Relaxed surfaces of PSi9Zr6Ge2 (P-1)

Miller indices refer to the conventional cell with roughly a = 5.2 Å, b = 5.2 Å, c = 22.8 Å, alpha = 91.1°, beta = 86.9°, gamma = 90.7°. A slab's termination, or an adsorbate's site, needn't be the most stable one. Unless it was free, the lattice is the bulk crystal's, which may come from another functional.

A (001) slab (4 Ge, 2 P, 18 Si and 12 Zr atoms), relaxed in RPBE:
36
Lattice="5.2787 0 0 0.0593 5.2336 0 0 0 36.2246" pbc="T T F"
P 1.141 4.595 7.561
Si 3.751 1.978 8.19
Zr 1.111 1.978 8.4
Zr 3.78 4.595 8.406
Si 2.414 0.668 10.565
Si 5.054 0.672 10.555
Si 2.447 3.285 10.555
Si 5.087 3.288 10.565
Zr 3.751 1.978 12.71
Zr 1.141 4.595 12.741
Si 1.111 1.978 13.505
Si 3.78 4.595 13.503
Si 2.414 0.668 15.08
Si 5.087 3.289 15.08
Zr 5.055 0.671 15.863
Zr 2.447 3.285 15.863
Ge 1.111 1.978 18.103
Ge 3.751 1.978 18.122
Ge 1.141 4.595 18.125
Ge 3.78 4.595 18.1
Zr 2.415 0.671 20.361
Zr 5.086 3.285 20.361
Si 5.054 0.668 21.144
Si 2.447 3.289 21.144
Si 3.75 1.978 22.72
Si 1.141 4.595 22.721
Zr 1.111 1.978 23.515
Zr 3.78 4.595 23.483
Si 2.415 0.672 25.669
Si 5.054 0.669 25.66
Si 2.447 3.288 25.66
Si 5.086 3.285 25.669
Zr 3.751 1.978 27.825
Zr 1.141 4.595 27.819
Si 1.111 1.978 28.034
P 3.78 4.595 28.664

A (001) slab with H added as an adsorbate (8 Ge, 1 H, 4 P, 36 Si and 24 Zr atoms), relaxed in RPBE with the first 40 atoms held:
73
Lattice="-5.2194 5.2336 0 -5.338 -5.2336 0 0 0 36.2246" pbc="T T F"
P -9.476 -0.639 6.311
P -4.197 -0.639 6.311
Si -6.866 -3.255 6.94
Si -6.807 1.978 6.94
Zr -4.227 -3.255 7.15
Zr -4.168 1.978 7.15
Zr -6.836 -0.639 7.156
Zr -1.558 -0.639 7.156
Si -5.562 -4.562 9.305
Si -8.17 -1.949 9.305
Si -5.53 -1.946 9.315
Si -2.891 -1.949 9.305
Si -8.143 0.668 9.315
Si -5.503 0.672 9.305
Si -2.864 0.668 9.315
Si -5.471 3.288 9.315
Zr -6.866 -3.255 11.46
Zr -9.476 -0.639 11.491
Zr -4.197 -0.639 11.491
Zr -6.807 1.978 11.46
Si -4.227 -3.255 12.255
Si -6.836 -0.639 12.253
Si -1.558 -0.639 12.253
Si -4.168 1.978 12.255
Si -5.53 -1.945 13.83
Si -8.143 0.668 13.83
Si -2.864 0.668 13.83
Si -5.471 3.288 13.83
Zr -5.562 -4.562 14.613
Zr -8.17 -1.948 14.613
Zr -2.891 -1.948 14.613
Zr -5.503 0.671 14.613
Ge -6.836 -0.639 16.85
Ge -1.558 -0.639 16.85
Ge -6.866 -3.255 16.872
Ge -4.227 -3.255 16.853
Ge -9.476 -0.639 16.875
Ge -4.197 -0.639 16.875
Ge -6.807 1.978 16.872
Ge -4.168 1.978 16.853
Zr -5.532 -1.947 19.113
Zr -8.141 0.67 19.113
Zr -2.863 0.67 19.112
Zr -5.472 3.286 19.112
Si -5.562 -4.564 19.895
Si -8.17 -1.947 19.89
Si -2.892 -1.947 19.895
Si -5.503 0.669 19.89
Si -6.866 -3.255 21.467
Si -9.476 -0.639 21.467
Si -4.197 -0.638 21.467
Si -6.807 1.978 21.467
Zr -6.836 -0.639 22.214
Zr -1.558 -0.639 22.21
Zr -4.227 -3.255 22.255
Zr -4.168 1.978 22.253
Si -5.57 -4.572 24.399
Si -8.165 -1.941 24.393
Si -5.536 -1.944 24.399
Si -2.884 -1.939 24.399
Si -8.137 0.667 24.399
Si -5.508 0.664 24.393
Si -2.856 0.663 24.403
Si -5.479 3.293 24.403
Zr -6.865 -3.215 26.549
Zr -9.433 -0.638 26.547
Zr -4.24 -0.639 26.547
Zr -6.808 1.938 26.549
Si -4.227 -3.255 26.946
Si -4.168 1.978 26.924
P -6.836 -0.639 27.331
P -1.558 -0.639 27.506
H -1.558 -0.639 28.94

A (001) slab with H added as an adsorbate (8 Ge, 1 H, 4 P, 36 Si and 24 Zr atoms), relaxed in RPBE with the first 40 atoms held:
73
Lattice="-5.2194 5.2336 0 -5.338 -5.2336 0 0 0 36.2246" pbc="T T F"
P -9.476 -0.639 6.311
P -4.197 -0.639 6.311
Si -6.866 -3.255 6.94
Si -6.807 1.978 6.94
Zr -4.227 -3.255 7.15
Zr -4.168 1.978 7.15
Zr -6.836 -0.639 7.156
Zr -1.558 -0.639 7.156
Si -5.562 -4.562 9.305
Si -8.17 -1.949 9.305
Si -5.53 -1.946 9.315
Si -2.891 -1.949 9.305
Si -8.143 0.668 9.315
Si -5.503 0.672 9.305
Si -2.864 0.668 9.315
Si -5.471 3.288 9.315
Zr -6.866 -3.255 11.46
Zr -9.476 -0.639 11.491
Zr -4.197 -0.639 11.491
Zr -6.807 1.978 11.46
Si -4.227 -3.255 12.255
Si -6.836 -0.639 12.253
Si -1.558 -0.639 12.253
Si -4.168 1.978 12.255
Si -5.53 -1.945 13.83
Si -8.143 0.668 13.83
Si -2.864 0.668 13.83
Si -5.471 3.288 13.83
Zr -5.562 -4.562 14.613
Zr -8.17 -1.948 14.613
Zr -2.891 -1.948 14.613
Zr -5.503 0.671 14.613
Ge -6.836 -0.639 16.85
Ge -1.558 -0.639 16.85
Ge -6.866 -3.255 16.872
Ge -4.227 -3.255 16.853
Ge -9.476 -0.639 16.875
Ge -4.197 -0.639 16.875
Ge -6.807 1.978 16.872
Ge -4.168 1.978 16.853
Zr -5.531 -1.948 19.114
Zr -8.142 0.671 19.114
Zr -2.863 0.67 19.115
Zr -5.472 3.286 19.115
Si -5.564 -4.566 19.897
Si -8.169 -1.945 19.896
Si -2.89 -1.945 19.897
Si -5.504 0.668 19.896
Si -6.868 -3.256 21.473
Si -9.477 -0.64 21.473
Si -4.196 -0.637 21.473
Si -6.805 1.979 21.473
Zr -4.227 -3.255 22.241
Zr -6.836 -0.639 22.241
Zr -1.558 -0.639 22.247
Zr -4.168 1.978 22.241
Si -5.549 -4.553 24.41
Si -8.176 -1.952 24.399
Si -5.522 -1.957 24.417
Si -2.905 -1.958 24.41
Si -8.151 0.68 24.417
Si -5.497 0.675 24.399
Si -2.87 0.676 24.405
Si -5.465 3.28 24.405
Zr -6.84 -3.255 26.566
Zr -4.199 -0.669 26.559
Zr -9.474 -0.608 26.559
Zr -6.833 1.978 26.566
Si -4.168 1.978 26.754
P -6.836 -0.639 27.272
P -1.558 -0.639 27.272
Si -4.227 -3.255 27.643
H -4.227 -3.255 29.164

A (001) slab with S added as an adsorbate (8 Ge, 4 P, 1 S, 36 Si and 24 Zr atoms), relaxed in RPBE with the first 40 atoms held:
73
Lattice="-5.2194 5.2336 0 -5.338 -5.2336 0 0 0 36.2246" pbc="T T F"
P -9.476 -0.639 6.311
P -4.197 -0.639 6.311
Si -6.866 -3.255 6.94
Si -6.807 1.978 6.94
Zr -4.227 -3.255 7.15
Zr -4.168 1.978 7.15
Zr -6.836 -0.639 7.156
Zr -1.558 -0.639 7.156
Si -5.562 -4.562 9.305
Si -8.17 -1.949 9.305
Si -5.53 -1.946 9.315
Si -2.891 -1.949 9.305
Si -8.143 0.668 9.315
Si -5.503 0.672 9.305
Si -2.864 0.668 9.315
Si -5.471 3.288 9.315
Zr -6.866 -3.255 11.46
Zr -9.476 -0.639 11.491
Zr -4.197 -0.639 11.491
Zr -6.807 1.978 11.46
Si -4.227 -3.255 12.255
Si -6.836 -0.638 12.253
Si -1.558 -0.638 12.253
Si -4.167 1.978 12.255
Si -5.53 -1.945 13.83
Si -8.143 0.668 13.83
Si -2.864 0.668 13.83
Si -5.47 3.289 13.83
Zr -5.562 -4.562 14.613
Zr -8.17 -1.948 14.613
Zr -2.891 -1.948 14.613
Zr -5.503 0.671 14.613
Ge -6.836 -0.638 16.85
Ge -1.558 -0.638 16.85
Ge -6.866 -3.255 16.872
Ge -4.227 -3.255 16.853
Ge -9.476 -0.638 16.875
Ge -4.197 -0.638 16.875
Ge -6.807 1.978 16.872
Ge -4.168 1.978 16.853
Zr -5.531 -1.948 19.112
Zr -8.143 0.671 19.117
Zr -2.865 0.672 19.114
Zr -5.471 3.286 19.114
Si -5.564 -4.565 19.896
Si -8.168 -1.945 19.896
Si -2.89 -1.945 19.896
Si -5.504 0.667 19.896
Si -6.865 -3.256 21.47
Si -9.478 -0.639 21.474
Si -4.197 -0.64 21.47
Si -6.806 1.98 21.472
Zr -4.233 -3.25 22.245
Zr -6.833 -0.641 22.232
Zr -1.558 -0.638 22.243
Zr -4.162 1.973 22.25
Si -5.57 -4.561 24.395
Si -8.155 -1.955 24.403
Si -5.524 -1.957 24.405
Si -2.897 -1.938 24.397
Si -8.146 0.675 24.385
Si -5.495 0.657 24.404
Si -2.874 0.68 24.422
Si -5.469 3.283 24.409
Zr -9.416 -0.618 26.523
Zr -6.833 1.917 26.532
Zr -6.904 -3.266 26.597
Zr -4.189 -0.599 26.589
Si -4.269 -3.215 26.881
P -1.494 -0.703 27.078
P -6.867 -0.615 27.383
Si -4.256 2.068 27.412
S -3.101 0.888 28.731

A (001) slab (8 Ge, 4 P, 36 Si and 24 Zr atoms), relaxed in RPBE with the first 40 atoms held:
72
Lattice="-5.2194 5.2336 0 -5.338 -5.2336 0 0 0 36.2246" pbc="T T F"
P -9.476 -0.639 6.311
P -4.197 -0.639 6.311
Si -6.866 -3.255 6.94
Si -6.807 1.978 6.94
Zr -4.227 -3.255 7.15
Zr -4.168 1.978 7.15
Zr -6.836 -0.639 7.156
Zr -1.558 -0.639 7.156
Si -5.562 -4.562 9.305
Si -8.17 -1.949 9.305
Si -5.53 -1.946 9.315
Si -2.891 -1.949 9.305
Si -8.143 0.668 9.315
Si -5.503 0.672 9.305
Si -2.864 0.668 9.315
Si -5.471 3.288 9.315
Zr -6.866 -3.255 11.46
Zr -9.476 -0.639 11.491
Zr -4.197 -0.639 11.491
Zr -6.807 1.978 11.46
Si -4.227 -3.255 12.255
Si -6.836 -0.638 12.253
Si -1.558 -0.638 12.253
Si -4.167 1.978 12.255
Si -5.53 -1.945 13.83
Si -8.143 0.668 13.83
Si -2.864 0.668 13.83
Si -5.47 3.289 13.83
Zr -5.562 -4.562 14.613
Zr -8.17 -1.948 14.613
Zr -2.891 -1.948 14.613
Zr -5.503 0.671 14.613
Ge -6.836 -0.638 16.85
Ge -1.558 -0.638 16.85
Ge -6.866 -3.255 16.872
Ge -4.227 -3.255 16.853
Ge -9.476 -0.638 16.875
Ge -4.197 -0.638 16.875
Ge -6.807 1.978 16.872
Ge -4.168 1.978 16.853
Zr -5.532 -1.947 19.114
Zr -8.141 0.67 19.114
Zr -2.863 0.67 19.114
Zr -5.472 3.287 19.114
Si -5.562 -4.565 19.894
Si -8.17 -1.946 19.894
Si -2.891 -1.946 19.894
Si -5.503 0.669 19.894
Si -6.866 -3.256 21.469
Si -9.476 -0.639 21.47
Si -4.197 -0.639 21.47
Si -6.807 1.978 21.469
Zr -6.836 -0.639 22.22
Zr -1.558 -0.639 22.22
Zr -4.226 -3.256 22.258
Zr -4.167 1.978 22.257
Si -5.566 -4.568 24.406
Si -8.165 -1.942 24.404
Si -5.535 -1.944 24.41
Si -2.888 -1.943 24.406
Si -8.138 0.667 24.41
Si -5.507 0.665 24.404
Si -2.858 0.666 24.409
Si -5.477 3.29 24.409
Zr -6.866 -3.256 26.565
Zr -9.476 -0.638 26.557
Zr -4.197 -0.639 26.557
Zr -6.807 1.979 26.565
Si -4.167 1.978 26.745
Si -4.227 -3.255 26.781
P -6.836 -0.639 27.413
P -1.557 -0.639 27.416
